Relaxed structures: NaIn3P2Se2

In NaIn3P2Se2, every Se atom was replaced by S or Te. Each began in the structure of NaIn3P2Se2, and the atoms and the lattice relaxed within its symmetry.

NaIn3P2Se2 (P-4m2), relaxed in HSE06 (our DFT code):
{"group": "P-4m2", "cell": {"a": 4.188, "c": 12.844}, "sites": [["In", "1d", 0, 0, 0.5], ["In", "2f", 0.5, 0.5, 0.2719], ["Na", "1a", 0, 0, 0], ["P", "2g", 0, 0.5, 0.3858], ["Se", "2g", 0, 0.5, 0.849]]}

NaIn3P2Se2 (P-4m2), relaxed in PBEsol+D3(BJ) (GPAW):
{"group": "P-4m2", "cell": {"a": 4.114, "c": 12.654}, "sites": [["In", "1d", 0, 0, 0.5], ["In", "2f", 0.5, 0.5, 0.2704], ["Na", "1a", 0, 0, 0], ["P", "2g", 0, 0.5, 0.3851], ["Se", "2g", 0, 0.5, 0.8524]]}

NaIn3P2Se2 (P-4m2), relaxed in r2SCAN+D3(BJ) (GPAW):
{"group": "P-4m2", "cell": {"a": 4.161, "c": 12.751}, "sites": [["In", "1d", 0, 0, 0.5], ["In", "2f", 0.5, 0.5, 0.2706], ["Na", "1a", 0, 0, 0], ["P", "2g", 0, 0.5, 0.3851], ["Se", "2g", 0, 0.5, 0.8514]]}

NaIn3P2S2 (P-4m2), relaxed in PBEsol (our DFT code):
{"group": "P-4m2", "cell": {"a": 4.101, "c": 12.406}, "sites": [["In", "1d", 0, 0, 0.5], ["In", "2f", 0.5, 0.5, 0.2609], ["Na", "1a", 0, 0, 0], ["P", "2g", 0, 0.5, 0.3802], ["S", "2g", 0, 0.5, 0.8544]]}

NaIn3P2S2 (P-4m2), relaxed in r2SCAN (our DFT code):
{"group": "P-4m2", "cell": {"a": 4.122, "c": 12.426}, "sites": [["In", "1d", 0, 0, 0.5], ["In", "2f", 0.5, 0.5, 0.2603], ["Na", "1a", 0, 0, 0], ["P", "2g", 0, 0.5, 0.3799], ["S", "2g", 0, 0.5, 0.8549]]}

NaIn3P2S2 (P-4m2), relaxed in r2SCAN+D3(BJ) (GPAW):
{"group": "P-4m2", "cell": {"a": 4.097, "c": 12.349}, "sites": [["In", "1d", 0, 0, 0.5], ["In", "2f", 0.5, 0.5, 0.2597], ["Na", "1a", 0, 0, 0], ["P", "2g", 0, 0.5, 0.3796], ["S", "2g", 0, 0.5, 0.856]]}

NaIn3P2Te2 (P-4m2), relaxed in HSE06 (our DFT code):
{"group": "P-4m2", "cell": {"a": 4.309, "c": 13.509}, "sites": [["In", "1d", 0, 0, 0.5], ["In", "2f", 0.5, 0.5, 0.2891], ["Na", "1a", 0, 0, 0], ["P", "2g", 0, 0.5, 0.3946], ["Te", "2g", 0, 0.5, 0.8402]]}

NaIn3P2Te2 (P-4m2), relaxed in PBEsol+D3(BJ) (GPAW):
{"group": "P-4m2", "cell": {"a": 4.223, "c": 13.293}, "sites": [["In", "1d", 0, 0, 0.5], ["In", "2f", 0.5, 0.5, 0.2878], ["Na", "1a", 0, 0, 0], ["P", "2g", 0, 0.5, 0.3939], ["Te", "2g", 0, 0.5, 0.8434]]}

NaIn3P2Te2 (P-4m2), relaxed in r2SCAN+D3(BJ) (GPAW):
{"group": "P-4m2", "cell": {"a": 4.282, "c": 13.406}, "sites": [["In", "1d", 0, 0, 0.5], ["In", "2f", 0.5, 0.5, 0.2882], ["Na", "1a", 0, 0, 0], ["P", "2g", 0, 0.5, 0.3942], ["Te", "2g", 0, 0.5, 0.8421]]}

NaIn3P2Te2 (P-4m2), held on the lattice of NaIn3P2Se2, relaxed in HSE06 (our DFT code):
{"group": "P-4m2", "cell": {"a": 4.188, "c": 12.844}, "sites": [["In", "1d", 0, 0, 0.5], ["In", "2f", 0.5, 0.5, 0.2845], ["Na", "1a", 0, 0, 0], ["P", "2g", 0, 0.5, 0.3921], ["Te", "2g", 0, 0.5, 0.8492]]}

NaIn3P2Te2 (P-4m2), held on the lattice of NaIn3P2Se2, relaxed in PBEsol (our DFT code):
{"group": "P-4m2", "cell": {"a": 4.167, "c": 12.811}, "sites": [["In", "1d", 0, 0, 0.5], ["In", "2f", 0.5, 0.5, 0.2847], ["Na", "1a", 0, 0, 0], ["P", "2g", 0, 0.5, 0.3923], ["Te", "2g", 0, 0.5, 0.8496]]}

NaIn3P2Te2 (P-4m2), held on the lattice of NaIn3P2Se2, relaxed in r2SCAN (our DFT code):
{"group": "P-4m2", "cell": {"a": 4.189, "c": 12.827}, "sites": [["In", "1d", 0, 0, 0.5], ["In", "2f", 0.5, 0.5, 0.2843], ["Na", "1a", 0, 0, 0], ["P", "2g", 0, 0.5, 0.3921], ["Te", "2g", 0, 0.5, 0.85]]}

NaIn3P2Te2 (P-4m2), held on the lattice of NaIn3P2Se2, relaxed in r2SCAN+D3(BJ) (GPAW):
{"group": "P-4m2", "cell": {"a": 4.161, "c": 12.751}, "sites": [["In", "1d", 0, 0, 0.5], ["In", "2f", 0.5, 0.5, 0.2838], ["Na", "1a", 0, 0, 0], ["P", "2g", 0, 0.5, 0.3919], ["Te", "2g", 0, 0.5, 0.8506]]}
